Relaxed structures from a DFT study of the midpoint of the slip by 1/2[1-11] on (110) in a random bcc W0.833Ti0.167 alloy

They can include metastable forms and reference structures, such as a clean host or a free molecule. Learned potentials proposed many of the starting structures, and made any amorphous part.

The alloy (Ti12W60), relaxed in r2SCAN with the slip held at 50% of its length:
72
Lattice="7.3088 -5.1681 0 1.8272 10.3362 0 -1.3704 0 13.614" pbc="T T T"
W 5.024 1.316 1.249
W 7.746 1.273 1.236
W 6.868 -3.917 1.256
W 3.174 -1.307 1.266
Ti 5.925 -1.309 1.256
W 2.277 1.309 1.271
W 1.39 3.885 1.27
W 4.085 3.884 1.261
Ti 6.854 3.877 1.257
W 3.201 6.455 1.261
W 5.941 6.465 1.253
W 2.332 9.036 1.274
W 5.006 -2.573 3.526
W 1.389 -0.008 3.515
W 4.104 0.003 3.501
Ti 6.839 0.02 3.5
Ti 0.457 2.575 3.503
W 3.211 2.586 3.51
W 5.936 2.605 3.521
W 2.284 5.166 3.518
W 5.019 5.165 3.504
W 7.779 5.182 3.51
W 1.37 7.756 3.493
W 4.12 7.762 3.512
W 6.857 -3.879 5.736
W 3.186 -1.29 5.749
W 5.947 -1.292 5.741
W 2.285 1.306 5.739
W 5.016 1.293 5.748
Ti 7.764 1.322 5.733
W 6.844 3.887 5.735
Ti 3.212 6.473 5.732
W 1.375 3.894 5.757
W 4.116 3.877 5.752
W 5.954 6.458 5.753
W 2.276 9.059 5.758
W 5.03 -2.556 7.961
W 1.385 0.009 7.976
W 4.107 -0.003 7.992
Ti 6.856 0.008 7.983
W 0.447 2.564 7.996
W 3.195 2.58 7.984
W 5.948 2.605 7.98
W 2.288 5.171 7.983
W 4.993 5.167 7.969
Ti 7.758 5.18 7.988
W 1.384 7.749 7.986
W 4.127 7.757 7.999
W 3.158 -1.287 10.228
Ti 5.909 -1.314 10.233
W -0.424 1.278 10.24
W 2.296 1.284 10.229
W 5.033 1.29 10.202
W 1.385 3.877 10.192
W 4.115 3.877 10.214
W 6.847 3.861 10.221
W 0.457 6.456 10.228
W 3.184 6.457 10.226
Ti 5.949 6.459 10.199
W 2.266 9.051 10.201
W 0.446 2.597 12.448
W 7.697 5.155 12.446
W 4.123 7.744 12.448
W 5.045 -2.615 12.517
Ti 1.338 -0.012 12.494
Ti 4.155 -0.017 12.475
W 6.907 -0.012 12.468
W 3.194 2.573 12.465
W 5.928 2.555 12.457
W 2.287 5.165 12.458
W 5.011 5.157 12.47
W 1.363 7.769 12.465

The alloy (Ti12W60), relaxed in r2SCAN with the slip held at 50% of its length:
72
Lattice="7.3088 -5.1681 0 1.8272 10.3362 0 0.4568 -1.292 13.6113" pbc="T T T"
W 5.468 -3.825 1.091
W 1.82 -1.287 1.103
W 4.53 -1.275 1.114
Ti 7.3 -1.297 1.1
W 0.917 1.25 1.102
W 3.669 1.28 1.098
W 6.414 1.325 1.103
W 2.772 3.857 1.112
W 5.491 3.877 1.088
Ti 8.222 3.874 1.104
W 1.825 6.395 1.072
W 4.561 6.457 1.078
W 6.855 -3.873 3.503
W 3.218 -1.331 3.519
W 5.915 -1.29 3.506
Ti 2.3 1.254 3.503
W 5.032 1.294 3.498
W 7.76 1.353 3.515
Ti 1.352 3.912 3.479
W 4.099 3.891 3.505
W 6.837 3.889 3.512
W 3.199 6.457 3.485
W 5.947 6.454 3.505
W 2.31 9.061 3.501
W 7.785 -2.581 5.742
W 4.113 0.014 5.749
W 8.672 2.597 5.746
Ti 2.265 5.205 5.73
Ti 5.038 5.182 5.748
W 5.024 -2.59 5.756
W 1.379 -0.001 5.75
W 6.842 -0.002 5.76
W 3.196 2.6 5.76
W 5.941 2.583 5.76
W 7.789 5.162 5.768
W 4.1 7.771 5.772
W 6.864 -3.847 7.964
W 3.213 -1.284 7.985
W 5.935 -1.293 7.994
W 2.277 1.275 8.003
W 5.021 1.289 7.991
W 7.774 1.314 7.992
Ti 1.37 3.884 7.986
W 4.112 3.879 7.988
W 6.823 3.876 7.975
W 3.208 6.454 7.993
W 5.954 6.462 8.005
Ti 2.277 9.054 7.995
W 4.986 -2.583 10.226
W 1.403 -0.02 10.249
W 4.125 -0.005 10.235
W 6.857 0.007 10.208
W 3.206 2.582 10.203
W 5.941 2.591 10.228
W 8.675 2.57 10.235
W 2.28 5.158 10.242
W 5.015 5.161 10.235
Ti 7.781 5.167 10.217
W 4.097 7.754 10.206
Ti 7.738 -2.601 10.252
W 5.947 6.444 12.429
W 2.256 9.048 12.448
W 6.848 -3.904 12.493
Ti 3.188 -1.298 12.474
Ti 5.969 -1.321 12.469
W 2.264 1.303 12.456
W 5.009 1.286 12.454
W 7.755 1.27 12.45
W 1.401 3.869 12.462
W 4.112 3.864 12.452
W 6.854 3.857 12.477
W 3.2 6.474 12.465

The alloy (Ti12W60), relaxed in r2SCAN with the slip held at 50% of its length:
72
Lattice="7.3088 -5.1681 0 1.8272 10.3362 0 -0.4568 1.292 13.611" pbc="T T T"
W 4.54 -1.299 1.1
Ti 7.305 -1.301 1.088
W 0.936 1.247 1.085
W 3.662 1.293 1.1
W 6.406 1.313 1.11
W 2.754 3.883 1.101
W 5.467 3.882 1.081
Ti 8.221 3.875 1.085
W 1.817 6.438 1.069
W 4.563 6.456 1.089
W 7.315 6.477 1.088
W 3.66 9.039 1.093
W 2.76 -0.054 3.349
W 5.492 -0.004 3.341
Ti 1.827 2.552 3.325
W 4.56 2.592 3.348
W 3.656 5.181 3.348
W 6.405 5.17 3.309
W 2.719 7.753 3.311
W 5.5 7.762 3.331
W 6.392 -2.583 3.356
W 7.279 2.648 3.352
Ti 0.902 5.223 3.353
W 1.85 10.334 3.355
W 4.082 0.01 5.747
W 6.865 0.013 5.738
W 0.457 2.601 5.739
W 3.204 2.59 5.749
W 5.05 5.137 5.75
W 7.747 5.212 5.744
Ti 1.369 7.768 5.713
Ti 4.129 7.757 5.713
W 5.042 -2.577 5.771
W 1.331 0.061 5.777
W 5.944 2.566 5.769
W 2.304 5.138 5.762
Ti 6.83 -3.858 8.023
W 3.203 -1.287 8.009
W 5.947 -1.264 7.974
W 2.289 1.305 7.99
W 5.026 1.282 8.002
Ti 7.779 1.299 7.991
W 1.367 3.86 8.02
W 4.112 3.87 7.998
W 6.868 3.893 8.008
W 3.21 6.467 7.991
W 5.908 6.462 7.985
W 2.29 9.036 8.003
Ti 5.034 -2.579 10.218
W 1.355 0.001 10.215
W 4.07 0.004 10.227
W 3.213 2.575 10.242
W 5.942 2.59 10.213
W 2.296 5.168 10.21
W 5.027 5.176 10.237
W 7.758 5.152 10.248
W 4.099 7.745 10.24
Ti 6.827 -0.019 10.251
W 0.491 2.567 10.257
W 1.372 7.74 10.251
W 3.209 -1.309 12.449
W 6.831 -3.865 12.454
W 5.934 -1.321 12.486
Ti 2.282 1.283 12.479
Ti 5.056 1.26 12.482
W 7.794 1.295 12.463
W 1.354 3.885 12.469
W 4.096 3.864 12.462
W 6.833 3.857 12.456
W 3.194 6.446 12.467
W 5.934 6.441 12.486
W 2.286 9.057 12.482

The alloy (Ti12W60), relaxed in r2SCAN with the slip held at 50% of its length:
72
Lattice="7.3088 -5.1681 0 1.8272 10.3362 0 1.3704 0 13.6078" pbc="T T T"
W 4.534 -1.298 1.112
Ti 7.297 -1.306 1.087
W 0.924 1.252 1.093
W 3.657 1.297 1.107
W 6.41 1.313 1.118
W 2.762 3.889 1.108
W 5.475 3.877 1.092
Ti 8.221 3.87 1.106
W 1.82 6.445 1.085
W 4.571 6.455 1.098
W 7.312 6.475 1.1
W 3.662 9.034 1.113
W 6.382 -2.581 3.341
W 2.748 -0.006 3.346
W 5.478 0 3.324
Ti 8.222 0.033 3.347
Ti 1.82 2.586 3.318
W 4.568 2.586 3.336
W 3.662 5.171 3.339
W 6.392 5.163 3.327
W 9.15 5.181 3.338
W 2.738 7.75 3.326
W 5.499 7.76 3.336
W 7.301 2.596 3.35
W 4.558 -1.295 5.597
W 7.327 -1.27 5.577
W 0.904 1.296 5.578
W 3.639 1.306 5.556
W 6.359 1.283 5.567
W 2.747 3.88 5.593
W 5.481 3.879 5.599
W 8.217 3.897 5.587
Ti 1.797 6.483 5.623
Ti 4.615 6.472 5.572
W 7.355 6.473 5.57
W 3.661 9.044 5.602
W 5.029 -2.598 8.018
W 7.762 -2.555 7.954
Ti 1.356 0.025 8.005
W 4.136 0.003 7.982
W 6.83 -0.009 8.012
W 3.199 2.573 8.003
W 5.954 2.57 7.996
W 8.689 2.62 8.004
Ti 2.303 5.168 7.979
W 5.055 5.17 7.991
W 7.723 5.181 7.989
W 4.103 7.748 7.98
Ti 6.864 -3.871 10.238
W 3.187 -1.292 10.221
W 5.895 -1.286 10.245
W 5.036 1.286 10.249
W 7.771 1.3 10.223
W 4.12 3.871 10.22
W 6.851 3.884 10.245
W 9.597 3.86 10.243
Ti 8.655 -1.304 10.253
W 2.32 1.269 10.258
W 3.197 6.444 10.258
W 5.919 6.454 10.253
W 5.039 -2.6 12.461
W 7.76 -2.614 12.487
W 1.351 0.005 12.461
Ti 4.104 -0.007 12.478
Ti 6.879 -0.025 12.478
W 3.177 2.592 12.47
W 5.922 2.571 12.473
W 8.662 2.564 12.459
W 7.765 5.145 12.49
W 2.314 5.173 12.47
W 5.023 5.154 12.475
W 4.115 7.764 12.492

The alloy (Ti12W60), relaxed in r2SCAN with the slip held at 50% of its length:
72
Lattice="7.3088 -5.1681 0 1.8272 10.3362 0 -1.3704 0 13.6076" pbc="T T T"
W 5.484 -3.861 1.108
W 1.83 -1.299 1.117
W 4.537 -1.299 1.118
Ti 7.298 -1.306 1.089
W 0.921 1.253 1.098
W 3.659 1.297 1.116
W 6.414 1.309 1.122
W 2.764 3.883 1.113
W 5.475 3.878 1.099
Ti 8.22 3.876 1.105
W 1.819 6.442 1.093
W 4.571 6.457 1.106
W 3.666 -2.572 3.342
W 5.479 0 3.335
Ti 1.826 2.575 3.344
W 4.575 2.584 3.345
W 3.657 5.161 3.343
W 6.391 5.167 3.335
W 2.741 7.757 3.323
W 6.381 -2.579 3.361
W 0.01 0.021 3.352
W 2.751 -0.004 3.353
W 7.304 2.602 3.361
Ti 0.906 5.191 3.352
W 5.498 -3.878 5.586
W 1.818 -1.28 5.587
W 4.566 -1.293 5.585
W 7.321 -1.285 5.58
W 0.908 1.294 5.585
W 3.655 1.306 5.563
W 6.389 1.29 5.578
W 2.74 3.895 5.583
W 5.486 3.879 5.586
W 8.214 3.89 5.578
Ti 1.82 6.483 5.593
Ti 4.59 6.471 5.559
W 3.661 -2.571 7.837
Ti -0.013 -0.007 7.825
W 2.774 0.015 7.812
W 5.447 0.012 7.832
W 1.822 2.554 7.834
W 4.577 2.593 7.819
W 7.314 2.598 7.836
Ti 0.909 5.169 7.839
W 3.685 5.172 7.825
W 6.357 5.182 7.817
W 2.762 7.736 7.836
W 6.397 -2.559 7.851
W 3.135 -1.28 10.22
W -0.408 1.288 10.232
W 5.024 1.313 10.221
W 1.404 3.854 10.217
W 4.102 3.898 10.242
W 6.864 3.872 10.226
W 0.449 6.437 10.246
Ti 5.952 6.473 10.232
W 2.277 9.014 10.218
Ti 5.927 -1.292 10.254
W 2.292 1.271 10.257
W 3.157 6.44 10.26
W 5.022 -2.61 12.479
Ti 1.355 -0.008 12.489
Ti 4.148 -0.027 12.496
W 6.883 -0.006 12.476
W 0.439 2.59 12.48
W 3.186 2.572 12.484
W 5.923 2.562 12.47
W 2.278 5.157 12.491
W 5.028 5.15 12.495
W 7.741 5.175 12.467
W 4.122 7.738 12.469
W 1.368 7.766 12.502

The alloy (Ti12W60), relaxed in r2SCAN with the slip held at 50% of its length:
72
Lattice="7.3088 -5.1681 0 1.8272 10.3362 0 0.4568 -1.292 13.6143" pbc="T T T"
W 5.488 -3.868 1.128
W 1.841 -1.296 1.116
W 4.548 -1.303 1.113
Ti 7.302 -1.3 1.108
W 0.916 1.251 1.103
W 3.654 1.297 1.112
W 6.402 1.308 1.126
W 2.752 3.897 1.121
W 5.469 3.874 1.115
Ti 8.221 3.873 1.127
W 1.82 6.448 1.106
W 4.579 6.45 1.116
W 3.667 -2.569 3.35
W 5.476 -0.001 3.336
Ti 1.824 2.577 3.336
W 6.391 5.163 3.349
W 2.745 7.755 3.326
W 7.324 -5.15 3.358
W 6.382 -2.579 3.369
W 2.752 -0.004 3.352
Ti 8.216 0.028 3.352
W 4.569 2.585 3.351
W 7.301 2.598 3.366
W 3.657 5.164 3.355
W 5.501 -3.881 5.594
W 1.821 -1.277 5.598
W 4.558 -1.29 5.59
W 7.316 -1.29 5.584
W 0.92 1.29 5.584
W 3.654 1.306 5.574
W 6.381 1.294 5.587
W 2.743 3.898 5.599
W 5.483 3.878 5.594
W 8.219 3.883 5.578
Ti 1.825 6.492 5.592
Ti 4.586 6.471 5.583
Ti 7.305 -5.156 7.827
W 3.672 -2.588 7.837
W 6.402 -2.554 7.806
W 2.758 0.009 7.819
W 5.471 0.004 7.833
Ti 8.213 0.007 7.831
W 1.82 2.565 7.835
W 4.568 2.585 7.822
W 7.322 2.605 7.811
W 3.654 5.174 7.826
W 6.37 5.17 7.813
W 2.756 7.738 7.82
W 1.795 -1.29 10.035
W 2.746 3.885 10.045
Ti 5.494 -3.871 10.057
W 4.541 -1.268 10.078
Ti 7.3 -1.316 10.088
W 0.942 1.253 10.102
W 3.668 1.271 10.074
W 6.399 1.308 10.061
W 8.22 3.843 10.077
W 5.489 3.886 10.064
W 1.814 6.448 10.094
W 4.558 6.463 10.102
Ti 3.187 -1.306 12.448
W 1.408 3.862 12.448
W 6.855 -3.931 12.467
Ti 5.954 -1.302 12.48
W 2.265 1.331 12.51
W 4.994 1.307 12.486
W 7.745 1.274 12.475
W 4.124 3.872 12.483
W 6.86 3.862 12.504
W 5.948 6.43 12.476
W 3.192 6.461 12.522
W 2.27 9.033 12.471
